Relaxed structures from a DFT study of Ta at the Σ9 (221)[1-10] symmetric tilt grain boundary in fcc Cu

They can include metastable forms and reference structures, such as a clean host or a free molecule. Learned potentials proposed many of the starting structures, and made any amorphous part.

A periodic cell (Cu159Ta), relaxed in r2SCAN with the first 24 atoms held:
160
Lattice="5.0567 7.5851 0 -5.0567 7.5851 0 0 0 24.3459" pbc="T T T"
Cu 0 0.867 0.545
Cu -2.528 8.452 0.545
Cu 0 8.452 0.545
Cu 2.528 8.452 0.545
Cu -1.264 2.915 1.049
Cu 1.264 2.915 1.049
Cu -1.264 10.5 1.049
Cu 1.264 10.5 1.049
Cu -2.529 5.087 1.557
Cu 0 5.087 1.557
Cu 2.529 5.087 1.557
Cu 0 12.672 1.557
Cu -3.793 8.88 22.789
Cu -1.264 8.88 22.789
Cu 1.264 8.88 22.789
Cu 3.793 8.88 22.789
Cu -2.529 6.708 23.297
Cu 0 6.707 23.297
Cu 2.529 6.708 23.297
Cu 0 14.293 23.297
Cu -1.264 4.66 23.801
Cu 1.264 4.66 23.801
Cu -1.264 12.245 23.801
Cu 1.264 12.245 23.801
Cu -3.791 7.146 2.216
Cu -1.261 7.146 2.217
Cu 1.267 7.144 2.212
Cu 3.795 7.143 2.211
Cu 0.007 1.68 2.857
Cu -2.523 9.263 2.858
Cu 0.005 9.264 2.857
Cu 2.535 9.265 2.853
Cu -1.258 3.816 3.383
Cu 1.272 3.816 3.384
Cu -1.259 11.4 3.384
Cu 1.27 11.401 3.383
Cu -2.521 5.913 3.978
Cu 0.008 5.91 3.984
Cu 2.536 5.909 3.984
Cu 0.006 13.495 3.984
Cu -3.782 8.005 4.622
Cu -1.253 8.005 4.623
Cu 1.276 8.003 4.611
Cu 3.802 8.004 4.61
Cu 0.014 2.545 5.187
Cu -2.517 10.128 5.192
Cu 0.01 10.13 5.188
Cu 2.54 10.131 5.184
Cu -1.253 4.663 5.76
Cu 1.28 4.655 5.768
Cu -1.253 12.24 5.768
Cu 1.279 12.249 5.759
Cu 2.544 6.749 6.387
Cu -2.513 6.759 6.393
Cu 0.016 6.753 6.39
Cu 0.014 14.338 6.389
Cu -3.775 8.855 6.996
Cu -1.25 8.856 6.996
Cu 1.28 8.852 6.972
Cu 3.81 8.853 6.972
Cu 0.017 3.396 7.534
Cu 0.018 10.98 7.534
Cu 2.545 10.992 7.531
Cu -2.511 10.972 7.555
Cu -1.248 5.512 8.153
Cu 1.284 5.498 8.16
Cu -1.244 13.082 8.159
Cu 1.287 13.096 8.153
Cu -5.04 7.59 8.789
Cu -2.506 7.603 8.839
Cu 0.028 7.591 8.79
Cu 2.551 7.579 8.779
Cu -1.251 2.138 9.292
Cu 1.297 9.723 9.292
Cu 1.291 2.119 9.359
Cu -1.246 9.703 9.36
Cu -2.504 4.274 9.913
Cu 0.008 4.256 9.888
Cu 2.554 4.259 9.92
Cu 0.041 11.841 9.887
Cu -3.774 6.306 10.591
Cu -1.227 6.307 10.591
Cu 1.294 6.289 10.607
Cu 3.817 6.289 10.607
Cu -0.022 0.911 11.139
Cu 0.079 8.497 11.142
Cu 2.557 8.466 11.104
Ta -2.501 8.508 11.503
Cu -1.269 2.964 11.596
Cu 1.216 3.094 11.624
Cu 1.324 10.548 11.596
Cu -1.161 10.677 11.624
Cu -2.502 6.394 12.748
Cu -0.008 6.679 12.691
Cu 2.553 6.73 12.71
Cu 0.058 14.263 12.69
Cu -1.166 4.545 13.323
Cu 1.312 4.704 13.304
Cu 1.219 12.131 13.322
Cu -1.26 12.287 13.303
Cu 0.047 2.415 13.701
Cu 0.003 10.002 13.703
Cu 2.553 10.014 13.724
Cu -2.504 10.105 13.71
Cu -3.725 7.977 14.319
Cu -1.286 7.979 14.32
Cu 1.27 7.982 14.395
Cu 3.832 7.982 14.395
Cu -2.506 5.835 15.082
Cu 0.009 5.9 15.059
Cu 2.549 5.912 15.072
Cu 0.033 13.485 15.058
Cu -1.238 3.709 15.598
Cu 1.281 3.754 15.58
Cu -1.244 11.339 15.581
Cu 1.275 11.295 15.597
Cu 0.034 1.636 16.148
Cu -2.51 9.241 16.139
Cu 0.003 9.222 16.15
Cu 2.547 9.217 16.165
Cu -3.771 7.157 16.795
Cu -1.255 7.157 16.797
Cu 1.273 7.154 16.816
Cu 3.817 7.153 16.815
Cu -2.513 5.016 17.391
Cu 0.009 5.027 17.384
Cu 2.543 5.028 17.381
Cu 0.02 12.612 17.384
Cu 1.278 2.913 17.946
Cu -1.25 10.498 17.947
Cu -1.25 2.903 17.957
Cu 1.278 10.488 17.957
Cu 0.015 0.832 18.58
Cu -2.517 8.419 18.569
Cu 0.01 8.417 18.581
Cu 2.541 8.413 18.585
Cu -3.779 6.314 19.164
Cu -1.255 6.314 19.165
Cu 1.273 6.31 19.166
Cu 3.806 6.31 19.165
Cu -2.519 4.182 19.735
Cu 0.009 4.18 19.73
Cu 2.538 4.183 19.728
Cu 0.011 11.766 19.731
Cu -1.257 2.095 20.365
Cu 1.272 2.095 20.359
Cu -1.258 9.68 20.359
Cu 1.271 9.68 20.366
Cu -5.05 7.592 20.965
Cu -2.522 7.596 20.965
Cu 0.005 7.591 20.967
Cu 2.534 7.59 20.967
Cu -1.26 5.458 21.49
Cu 1.269 5.457 21.489
Cu -1.259 13.041 21.489
Cu 1.269 13.044 21.49
Cu 0.004 3.344 22.133
Cu -2.526 10.93 22.131
Cu 0.001 10.928 22.133
Cu 2.531 10.929 22.135

A periodic cell (Cu159Ta), relaxed in r2SCAN with the first 24 atoms held:
160
Lattice="5.0567 7.5851 0 -5.0567 7.5851 0 0 0 24.3459" pbc="T T T"
Cu 0 0.867 0.545
Cu -2.528 8.452 0.545
Cu 0 8.452 0.545
Cu 2.528 8.452 0.545
Cu -1.264 2.915 1.049
Cu 1.264 2.915 1.049
Cu -1.264 10.5 1.049
Cu 1.264 10.5 1.049
Cu -2.529 5.087 1.557
Cu 0 5.087 1.557
Cu 2.529 5.087 1.557
Cu 0 12.672 1.557
Cu -3.793 8.88 22.789
Cu -1.264 8.88 22.789
Cu 1.264 8.88 22.789
Cu 3.793 8.88 22.789
Cu -2.529 6.708 23.297
Cu 0 6.707 23.297
Cu 2.529 6.708 23.297
Cu 0 14.293 23.297
Cu -1.264 4.66 23.801
Cu 1.264 4.66 23.801
Cu -1.264 12.245 23.801
Cu 1.264 12.245 23.801
Cu -3.787 7.136 2.214
Cu -1.26 7.136 2.214
Cu 1.269 7.138 2.215
Cu 3.797 7.139 2.217
Cu 0.008 1.666 2.856
Cu -2.52 9.248 2.854
Cu 0.009 9.251 2.855
Cu 2.537 9.253 2.854
Cu -1.255 3.801 3.382
Cu 1.277 3.804 3.374
Cu -1.257 11.388 3.375
Cu 1.276 11.387 3.382
Cu -2.517 5.891 3.989
Cu 0.011 5.891 3.985
Cu 2.539 5.888 3.973
Cu 0.011 13.476 3.986
Cu -3.779 7.975 4.617
Cu -1.248 7.976 4.617
Cu 1.279 7.981 4.614
Cu 3.807 7.982 4.615
Cu 0.027 2.526 5.172
Cu -2.51 10.102 5.178
Cu 0.008 10.111 5.172
Cu 2.546 10.108 5.184
Cu -1.246 4.626 5.769
Cu 1.28 4.622 5.758
Cu -1.241 12.207 5.758
Cu 1.285 12.211 5.77
Cu -2.505 6.71 6.401
Cu 0.022 6.714 6.398
Cu 2.553 6.694 6.376
Cu 0.025 14.299 6.4
Cu -3.758 8.823 6.971
Cu -1.25 8.823 6.972
Cu 1.277 8.826 6.967
Cu 3.829 8.824 6.967
Cu 0.018 3.346 7.535
Cu -2.504 10.947 7.532
Cu 0.032 10.93 7.535
Cu 2.554 10.94 7.555
Cu -1.248 5.442 8.183
Cu 1.26 5.415 8.17
Cu -1.203 13 8.172
Cu 1.305 13.026 8.183
Cu -4.976 7.537 8.795
Cu -2.5 7.539 8.79
Cu -0.025 7.537 8.791
Ta 2.556 7.533 8.878
Cu -1.208 2.143 9.337
Cu 1.304 2.108 9.306
Cu -1.244 9.694 9.307
Cu 1.268 9.731 9.336
Cu 2.561 4.219 9.943
Cu -2.495 4.227 9.967
Cu 0.036 4.23 9.954
Cu 0.029 11.816 9.955
Cu -3.753 6.264 10.649
Cu 1.278 6.214 10.729
Cu 3.842 6.215 10.728
Cu -1.24 6.262 10.651
Cu 0.029 0.861 11.115
Cu 0.05 8.444 11.111
Cu -2.488 8.452 11.112
Cu 2.568 8.503 11.278
Cu 1.305 2.911 11.632
Cu -1.208 2.954 11.646
Cu -1.229 10.496 11.633
Cu 1.284 10.538 11.647
Cu -2.505 6.751 12.743
Cu 2.552 6.706 12.778
Cu 0.005 6.751 12.762
Cu 0.043 14.336 12.764
Cu -1.244 4.691 13.232
Cu 1.275 4.669 13.227
Cu -1.228 12.254 13.228
Cu 1.292 12.276 13.235
Cu 0.028 2.501 13.746
Cu -2.5 10.092 13.74
Cu 0.031 10.088 13.746
Cu 2.558 10.096 13.739
Cu -3.767 8.046 14.425
Cu -1.241 8.046 14.425
Cu 1.294 8.043 14.418
Cu 3.813 8.043 14.419
Cu -2.507 5.919 15.051
Cu 0.026 5.915 15.051
Cu 2.55 5.905 15.058
Cu 0.017 13.501 15.053
Cu -1.241 3.785 15.569
Cu 1.283 3.776 15.57
Cu -1.24 11.361 15.57
Cu 1.286 11.37 15.569
Cu 0.018 1.692 16.186
Cu -2.508 9.28 16.184
Cu 0.024 9.277 16.185
Cu 2.549 9.283 16.183
Cu -3.776 7.182 16.809
Cu -1.245 7.182 16.809
Cu 1.282 7.183 16.81
Cu 3.809 7.183 16.811
Cu 2.545 5.05 17.376
Cu -2.511 5.054 17.378
Cu 0.019 5.055 17.378
Cu 0.015 12.639 17.378
Cu -1.247 2.949 17.959
Cu 1.279 2.946 17.963
Cu -1.248 10.53 17.963
Cu 1.28 10.533 17.959
Cu 0.013 0.857 18.587
Cu -2.516 8.442 18.583
Cu 0.013 8.442 18.586
Cu 2.541 8.443 18.583
Cu -3.781 6.333 19.164
Cu -1.251 6.333 19.165
Cu 1.277 6.333 19.165
Cu 3.803 6.333 19.165
Cu -2.517 4.204 19.735
Cu 0.011 4.205 19.735
Cu 2.539 4.205 19.735
Cu 0.011 11.79 19.735
Cu -1.257 2.113 20.363
Cu 1.272 2.112 20.366
Cu -1.257 9.697 20.366
Cu 1.272 9.698 20.364
Cu 0.005 0.019 20.967
Cu -2.522 7.605 20.966
Cu 0.008 7.605 20.967
Cu 2.535 7.607 20.966
Cu -1.259 5.468 21.491
Cu 1.27 5.47 21.492
Cu -1.259 13.055 21.492
Cu 1.27 13.053 21.491
Cu 0.002 3.35 22.133
Cu -2.526 10.935 22.135
Cu 0.002 10.935 22.134
Cu 2.531 10.934 22.134

A periodic cell (Cu159Ta), relaxed in r2SCAN with the first 24 atoms held:
160
Lattice="5.0567 7.5851 0 -5.0567 7.5851 0 0 0 24.3459" pbc="T T T"
Cu 0 0.867 0.545
Cu -2.528 8.452 0.545
Cu 0 8.452 0.545
Cu 2.528 8.452 0.545
Cu -1.264 2.915 1.049
Cu 1.264 2.915 1.049
Cu -1.264 10.5 1.049
Cu 1.264 10.5 1.049
Cu -2.529 5.087 1.557
Cu 0 5.087 1.557
Cu 2.529 5.087 1.557
Cu 0 12.672 1.557
Cu -3.793 8.88 22.789
Cu -1.264 8.88 22.789
Cu 1.264 8.88 22.789
Cu 3.793 8.88 22.789
Cu -2.529 6.708 23.297
Cu 0 6.707 23.297
Cu 2.529 6.708 23.297
Cu 0 14.293 23.297
Cu -1.264 4.66 23.801
Cu 1.264 4.66 23.801
Cu -1.264 12.245 23.801
Cu 1.264 12.245 23.801
Cu -3.79 7.135 2.212
Cu -1.26 7.133 2.208
Cu 1.268 7.136 2.212
Cu 3.796 7.135 2.21
Cu 0.008 1.664 2.855
Cu -2.52 9.245 2.851
Cu 0.008 9.245 2.851
Cu 2.537 9.25 2.855
Cu -1.256 3.795 3.384
Cu 1.272 3.793 3.38
Cu -1.256 11.379 3.363
Cu 1.273 11.379 3.381
Cu -2.517 5.883 3.981
Cu 0.009 5.883 3.98
Cu 2.538 5.883 3.976
Cu 0.012 13.468 3.977
Cu -3.778 7.971 4.609
Cu -1.25 7.964 4.608
Cu 1.278 7.97 4.609
Cu 3.806 7.973 4.607
Cu 0.016 2.512 5.186
Cu -2.508 10.092 5.166
Cu 0.011 10.091 5.166
Cu 2.545 10.097 5.186
Cu -1.247 12.195 5.736
Cu -1.246 4.617 5.77
Cu 1.28 4.616 5.763
Cu 1.284 12.202 5.765
Cu -2.509 6.697 6.39
Cu 0.022 6.698 6.391
Cu 2.549 6.7 6.375
Cu 0.02 14.287 6.375
Cu -3.768 8.8 6.959
Cu -1.242 8.792 6.963
Cu 1.286 8.801 6.959
Cu 3.815 8.809 6.968
Cu 0.023 3.348 7.547
Cu -2.51 10.91 7.504
Cu 0.027 10.91 7.504
Cu 2.553 10.932 7.547
Cu -1.236 12.992 8.122
Cu -1.236 5.446 8.178
Cu 1.288 5.447 8.174
Cu 1.297 13.032 8.175
Cu -2.498 7.53 8.788
Cu 0.027 7.529 8.789
Cu 2.568 7.507 8.773
Cu 0.019 15.092 8.773
Cu 1.275 2.043 9.287
Cu -1.234 2.072 9.311
Cu 1.314 9.627 9.288
Cu -1.235 9.65 9.287
Cu 2.506 4.117 9.861
Cu -2.476 4.193 9.945
Cu 0.014 4.194 9.944
Cu 0.089 11.701 9.861
Cu -1.231 6.262 10.632
Ta 3.824 6.118 10.719
Cu -3.713 6.239 10.653
Cu 1.249 6.242 10.652
Cu 0.058 0.851 11.111
Cu 2.545 8.438 11.114
Cu -2.473 8.473 11.128
Cu 0.019 8.475 11.128
Cu -1.227 2.885 11.638
Cu 1.297 2.927 11.621
Cu 1.304 10.514 11.621
Cu -1.229 10.59 11.603
Cu -2.482 6.758 12.749
Cu 0.009 6.757 12.748
Cu 2.51 6.793 12.814
Cu 0.075 14.381 12.814
Cu -1.235 4.676 13.202
Cu 1.298 4.695 13.205
Cu -1.235 12.32 13.236
Cu 1.287 12.282 13.204
Cu 0.042 2.516 13.739
Cu -2.487 10.114 13.725
Cu 0.02 10.115 13.725
Cu 2.548 10.103 13.739
Cu -1.236 8.065 14.422
Cu 3.819 8.067 14.449
Cu -3.737 8.076 14.456
Cu 1.264 8.077 14.454
Cu -2.502 5.924 15.039
Cu 0.024 5.924 15.039
Cu 2.548 5.93 15.074
Cu 0.03 13.516 15.075
Cu -1.24 3.79 15.556
Cu 1.292 3.794 15.556
Cu -1.24 11.379 15.571
Cu 1.284 11.378 15.555
Cu 0.025 1.712 16.191
Cu -2.496 9.305 16.196
Cu 0.014 9.305 16.195
Cu 2.55 9.298 16.191
Cu -3.77 7.195 16.815
Cu -1.244 7.193 16.807
Cu 1.281 7.196 16.815
Cu 3.812 7.195 16.824
Cu -2.509 5.06 17.368
Cu 0.018 5.061 17.368
Cu 2.548 5.058 17.381
Cu 0.017 12.643 17.381
Cu -1.247 2.96 17.962
Cu 1.281 2.958 17.961
Cu -1.247 10.544 17.978
Cu 1.282 10.544 17.961
Cu 0.014 0.867 18.59
Cu -2.514 8.451 18.586
Cu 0.015 8.451 18.586
Cu 2.543 8.453 18.59
Cu -3.779 6.338 19.162
Cu -1.251 6.337 19.162
Cu 1.277 6.338 19.162
Cu 3.805 6.339 19.171
Cu -2.516 4.212 19.735
Cu 0.012 4.212 19.735
Cu 2.538 4.212 19.739
Cu 0.013 11.797 19.739
Cu -1.255 2.12 20.368
Cu 1.274 2.119 20.366
Cu -1.255 9.7 20.369
Cu 1.272 9.704 20.367
Cu 0.008 0.025 20.968
Cu -2.522 7.606 20.965
Cu 0.008 7.607 20.965
Cu 2.535 7.61 20.968
Cu -1.257 5.471 21.491
Cu 1.27 5.473 21.492
Cu -1.258 13.056 21.494
Cu 1.271 13.058 21.492
Cu 0.005 3.351 22.137
Cu -2.525 10.936 22.135
Cu 0.003 10.937 22.135
Cu 2.531 10.937 22.137

A periodic cell (Cu159Ta), relaxed in r2SCAN with the first 24 atoms held:
160
Lattice="5.0567 7.5851 0 -5.0567 7.5851 0 0 0 24.3459" pbc="T T T"
Cu 0 0.867 0.545
Cu -2.528 8.452 0.545
Cu 0 8.452 0.545
Cu 2.528 8.452 0.545
Cu -1.264 2.915 1.049
Cu 1.264 2.915 1.049
Cu -1.264 10.5 1.049
Cu 1.264 10.5 1.049
Cu -2.529 5.087 1.557
Cu 0 5.087 1.557
Cu 2.529 5.087 1.557
Cu 0 12.672 1.557
Cu -3.793 8.88 22.789
Cu -1.264 8.88 22.789
Cu 1.264 8.88 22.789
Cu 3.793 8.88 22.789
Cu -2.529 6.708 23.297
Cu 0 6.707 23.297
Cu 2.529 6.708 23.297
Cu 0 14.293 23.297
Cu -1.264 4.66 23.801
Cu 1.264 4.66 23.801
Cu -1.264 12.245 23.801
Cu 1.264 12.245 23.801
Cu -3.789 7.138 2.216
Cu -1.261 7.138 2.217
Cu 1.269 7.138 2.213
Cu 3.796 7.137 2.213
Cu -2.52 9.257 2.846
Cu 0.008 1.668 2.857
Cu 0.008 9.253 2.858
Cu 2.537 9.255 2.858
Cu -1.255 3.802 3.383
Cu 1.273 3.802 3.384
Cu -1.255 11.386 3.385
Cu 1.274 11.387 3.384
Cu -2.518 5.889 3.985
Cu 0.01 5.891 3.984
Cu 2.539 5.891 3.983
Cu 0.01 13.476 3.984
Cu -3.773 7.988 4.609
Cu -1.256 7.987 4.61
Cu 1.28 7.981 4.615
Cu 3.806 7.981 4.614
Cu 0.016 2.524 5.189
Cu -2.513 10.11 5.182
Cu 0.016 10.109 5.19
Cu 2.545 10.109 5.189
Cu -1.245 4.624 5.773
Cu 1.282 4.627 5.77
Cu -1.247 12.213 5.77
Cu 1.28 12.209 5.773
Cu -2.507 6.71 6.388
Cu 0.01 6.718 6.377
Cu 2.549 6.712 6.391
Cu 0.032 14.302 6.377
Cu -3.768 8.826 6.967
Cu -1.243 8.826 6.967
Cu 1.286 8.821 6.972
Cu 3.817 8.822 6.971
Cu 0.023 3.363 7.558
Cu -2.504 10.947 7.567
Cu 0.027 10.948 7.56
Cu 2.553 10.941 7.552
Cu -1.244 5.443 8.182
Cu 1.276 5.45 8.172
Cu -1.222 13.034 8.172
Cu 1.299 13.028 8.181
Cu -5.024 7.535 8.749
Cu -2.501 7.539 8.754
Cu 0.023 7.534 8.751
Cu 2.558 7.545 8.773
Cu -1.24 2.088 9.312
Cu 1.273 2.074 9.315
Cu -1.212 9.659 9.315
Cu 1.302 9.672 9.312
Cu -2.496 4.188 9.964
Cu -0.006 4.202 10.002
Cu 0.07 11.787 10.006
Ta 2.561 4.22 10.12
Cu -3.744 6.26 10.607
Cu -1.246 6.261 10.609
Cu 1.248 6.339 10.603
Cu 3.874 6.338 10.603
Cu 0.03 0.839 11.087
Cu -2.491 8.396 11.077
Cu 0.047 8.426 11.087
Cu 2.567 8.442 11.116
Cu 1.262 2.766 11.739
Cu -1.238 2.871 11.667
Cu -1.191 10.35 11.738
Cu 1.31 10.457 11.666
Cu -2.506 6.709 12.726
Cu 0.006 6.719 12.721
Cu 2.552 6.686 12.691
Cu 0.04 14.302 12.72
Cu -1.247 4.659 13.229
Cu 1.28 4.655 13.162
Cu -1.235 12.24 13.158
Cu 1.291 12.242 13.231
Cu -0.001 2.511 13.815
Cu -2.5 10.107 13.804
Cu 0.056 10.094 13.816
Cu 2.556 10.085 13.771
Cu -3.772 8.035 14.395
Cu -1.239 8.034 14.397
Cu 1.296 8.012 14.386
Cu 3.809 8.013 14.385
Cu -2.508 5.917 15.038
Cu 0.023 5.904 15.028
Cu 2.549 5.895 15.01
Cu 0.018 13.489 15.028
Cu -1.249 3.788 15.588
Cu 1.281 3.791 15.576
Cu -1.238 11.376 15.576
Cu 1.292 11.374 15.589
Cu 0.017 1.679 16.184
Cu -2.509 9.272 16.179
Cu 0.023 9.263 16.185
Cu 2.548 9.265 16.172
Cu -3.778 7.176 16.798
Cu -1.247 7.175 16.798
Cu 1.282 7.171 16.791
Cu 3.808 7.171 16.79
Cu -2.512 5.058 17.38
Cu 0.015 5.053 17.377
Cu 2.545 5.055 17.366
Cu 0.018 12.639 17.378
Cu -1.25 2.942 17.959
Cu 1.278 2.943 17.957
Cu -1.248 10.528 17.958
Cu 1.28 10.527 17.959
Cu 0.012 0.851 18.58
Cu -2.516 8.439 18.576
Cu 0.013 8.435 18.579
Cu 2.541 8.435 18.574
Cu -3.78 6.332 19.164
Cu -1.253 6.332 19.163
Cu 1.275 6.33 19.157
Cu 3.806 6.33 19.157
Cu -2.518 4.203 19.732
Cu 0.01 4.203 19.734
Cu 2.539 4.204 19.727
Cu 0.011 11.787 19.734
Cu -1.258 2.109 20.361
Cu 1.271 2.111 20.362
Cu -1.257 9.696 20.362
Cu 1.272 9.694 20.36
Cu 0.006 0.018 20.966
Cu -2.521 7.605 20.965
Cu 0.007 7.603 20.965
Cu 2.535 7.602 20.962
Cu -1.259 5.468 21.49
Cu 1.27 5.468 21.489
Cu -1.258 13.052 21.488
Cu 1.27 13.053 21.49
Cu 0.002 3.35 22.132
Cu -2.526 10.936 22.13
Cu 0.002 10.934 22.132
Cu 2.53 10.935 22.132

A periodic cell (Cu159Ta), relaxed in r2SCAN with the first 24 atoms held:
160
Lattice="5.0567 7.5851 0 -5.0567 7.5851 0 0 0 24.3459" pbc="T T T"
Cu 0 0.867 0.545
Cu -2.528 8.452 0.545
Cu 0 8.452 0.545
Cu 2.528 8.452 0.545
Cu -1.264 2.915 1.049
Cu 1.264 2.915 1.049
Cu -1.264 10.5 1.049
Cu 1.264 10.5 1.049
Cu -2.529 5.087 1.557
Cu 0 5.087 1.557
Cu 2.529 5.087 1.557
Cu 0 12.672 1.557
Cu -3.793 8.88 22.789
Cu -1.264 8.88 22.789
Cu 1.264 8.88 22.789
Cu 3.793 8.88 22.789
Cu -2.529 6.708 23.297
Cu 0 6.707 23.297
Cu 2.529 6.708 23.297
Cu 0 14.293 23.297
Cu -1.264 4.66 23.801
Cu 1.264 4.66 23.801
Cu -1.264 12.245 23.801
Cu 1.264 12.245 23.801
Cu -3.79 7.14 2.212
Cu -1.26 7.137 2.187
Cu 1.269 7.14 2.212
Cu 3.797 7.143 2.216
Cu 0.007 1.672 2.86
Cu -2.52 9.256 2.851
Cu 0.008 9.256 2.852
Cu 2.538 9.257 2.86
Cu -1.256 3.803 3.382
Cu 1.272 3.808 3.379
Cu -1.255 11.396 3.376
Cu 1.274 11.393 3.379
Cu -2.512 5.903 3.969
Cu 0.005 5.902 3.97
Cu 2.54 5.904 3.984
Cu 0.011 13.489 3.983
Cu -3.779 7.991 4.618
Cu -1.251 7.979 4.584
Cu 1.279 7.991 4.619
Cu 3.807 7.992 4.625
Cu 0.017 2.531 5.192
Cu -2.514 10.118 5.168
Cu 0.017 10.119 5.168
Cu 2.543 10.115 5.193
Cu 1.271 4.652 5.747
Cu 1.295 12.237 5.746
Cu -1.246 4.641 5.761
Cu -1.246 12.235 5.757
Cu -2.512 6.722 6.381
Cu 0.025 6.722 6.38
Cu 2.55 6.731 6.399
Cu 0.021 14.317 6.399
Cu -1.241 8.811 6.921
Cu -3.768 8.84 6.988
Cu 1.287 8.84 6.99
Cu 3.816 8.837 6.988
Cu 0.015 3.39 7.547
Cu -2.524 10.976 7.507
Cu 0.046 10.974 7.506
Cu 2.564 10.976 7.547
Cu -1.237 5.482 8.168
Cu 1.299 5.46 8.169
Cu 1.283 13.045 8.168
Cu -1.237 13.05 8.181
Cu -2.535 7.531 8.787
Cu 0.065 7.53 8.786
Cu 2.572 7.558 8.797
Cu 0.015 15.143 8.797
Cu -1.234 2.126 9.318
Cu 1.24 2.12 9.325
Cu 1.349 9.705 9.328
Ta -1.234 9.694 9.356
Cu -2.485 4.27 9.961
Cu 0.021 4.271 9.961
Cu 2.536 4.291 9.975
Cu 0.057 11.874 9.973
Cu -3.751 6.333 10.623
Cu -1.232 6.339 10.607
Cu 1.288 6.335 10.621
Cu 3.826 6.303 10.633
Cu 0.02 0.88 11.155
Cu 2.584 8.466 11.154
Cu -2.523 8.474 11.267
Cu 0.07 8.474 11.263
Cu -1.228 2.94 11.624
Cu 1.293 2.944 11.631
Cu 1.308 10.53 11.633
Cu -1.226 10.585 11.718
Cu -2.494 6.629 12.739
Cu 0.015 6.631 12.738
Cu 2.54 6.697 12.73
Cu 0.04 14.281 12.731
Cu -1.238 4.612 13.272
Cu 1.299 4.637 13.269
Cu 1.281 12.222 13.272
Cu -1.239 12.277 13.317
Cu 0.031 2.458 13.731
Cu 2.557 10.043 13.732
Cu -2.501 10.064 13.76
Cu 0.032 10.065 13.762
Cu -3.755 8 14.391
Cu -1.24 7.997 14.387
Cu 1.278 7.999 14.39
Cu 3.819 7.996 14.402
Cu -2.5 5.885 15.065
Cu 0.016 5.885 15.063
Cu 2.543 5.904 15.069
Cu 0.032 13.489 15.07
Cu -1.242 3.74 15.585
Cu 1.283 3.751 15.582
Cu -1.242 11.337 15.594
Cu 1.29 11.336 15.582
Cu 0.024 1.655 16.169
Cu -2.506 9.241 16.173
Cu 0.02 9.24 16.174
Cu 2.547 9.24 16.169
Cu -3.77 7.161 16.812
Cu -1.246 7.161 16.813
Cu 1.279 7.16 16.812
Cu 3.811 7.161 16.815
Cu -2.511 5.03 17.384
Cu 0.016 5.03 17.384
Cu 2.547 5.031 17.384
Cu 0.017 12.617 17.385
Cu -1.248 2.918 17.959
Cu 1.281 2.921 17.956
Cu -1.248 10.505 17.963
Cu 1.279 10.506 17.956
Cu 0.014 0.839 18.584
Cu -2.515 8.424 18.586
Cu 0.013 8.424 18.587
Cu 2.541 8.424 18.584
Cu -3.78 6.316 19.165
Cu -1.252 6.316 19.168
Cu 1.277 6.317 19.166
Cu 3.805 6.318 19.168
Cu -2.518 4.187 19.735
Cu 0.011 4.188 19.735
Cu 2.54 4.189 19.736
Cu 0.011 11.774 19.737
Cu -1.256 2.099 20.366
Cu 1.272 2.101 20.364
Cu -1.256 9.685 20.367
Cu 1.272 9.686 20.364
Cu 0.008 0.01 20.968
Cu -2.522 7.595 20.967
Cu 0.007 7.595 20.968
Cu 2.535 7.596 20.968
Cu -1.259 5.46 21.491
Cu 1.27 5.461 21.491
Cu -1.258 13.047 21.492
Cu 1.27 13.046 21.491
Cu 0.002 3.345 22.135
Cu -2.526 10.931 22.135
Cu 0.003 10.931 22.135
Cu 2.531 10.93 22.136
